Relaxed point defects in SbTeSe (C2/m)

Each is one defect in a periodic cell, named by the atoms that it adds and removes. Nearby atoms may have rearranged, and its site needn't be the most stable one. Unless it was free, the lattice is the bulk crystal's, which may come from another functional.

One Sb vacancy (Sb19Se20Te20), relaxed in r2SCAN+rVV10:
59
Lattice="4.2785 -10.4651 6.1518 4.2785 10.4651 6.1518 2.8333 0 24.5043" pbc="T T T"
Sb 1.851 -2.186 4.794
Sb 1.851 2.188 4.794
Te 2.921 -4.17 6.594
Te 2.992 0.001 6.582
Te 2.921 4.171 6.594
Se 4.834 -6.222 9.224
Se 4.813 -2.131 9.176
Se 4.813 2.133 9.176
Se 4.834 6.224 9.224
Sb 5.874 -4.162 10.769
Sb 5.874 4.164 10.769
Sb 6.047 0.001 10.922
Te 2.687 0.001 11.88
Te 7.227 -2.086 12.754
Te 7.227 2.088 12.754
Sb 3.978 -2.098 13.718
Sb 3.978 2.099 13.718
Sb 3.998 -6.282 13.751
Sb 3.998 6.283 13.751
Se 5.157 -8.364 15.409
Se 5.149 -4.194 15.379
Se 5.157 0.001 15.393
Se 5.149 4.195 15.379
Se 5.157 8.366 15.409
Sb 3.134 0.001 16.952
Te 7.054 -6.267 18.028
Te 7.03 -2.079 17.995
Te 7.03 2.081 17.995
Te 7.054 6.268 18.028
Te 4.317 -6.281 18.762
Te 4.356 -2.106 18.767
Te 4.356 2.108 18.767
Te 4.317 6.283 18.762
Sb 8.252 0.001 19.846
Se 6.203 -8.355 21.409
Se 6.18 -4.206 21.415
Se 6.213 0.001 21.389
Se 6.18 4.207 21.415
Se 6.203 8.356 21.409
Sb 7.323 -6.26 23.04
Sb 7.323 6.261 23.04
Sb 7.385 -2.069 23.096
Sb 7.385 2.071 23.096
Te 4.185 -2.017 24.146
Te 4.185 2.019 24.146
Te 8.593 0.001 24.975
Se 5.004 0.001 25.589
Sb 5.591 -4.176 26.17
Sb 5.591 4.177 26.17
Se 6.6 -2.094 27.634
Se 6.6 2.095 27.634
Se 6.627 -6.247 27.702
Se 6.627 6.248 27.702
Te 8.472 -4.18 30.28
Te 8.507 0.001 30.305
Te 8.472 4.181 30.28
Sb 9.697 -2.115 32.119
Sb 9.697 2.117 32.119
Se 10.868 0.001 33.833
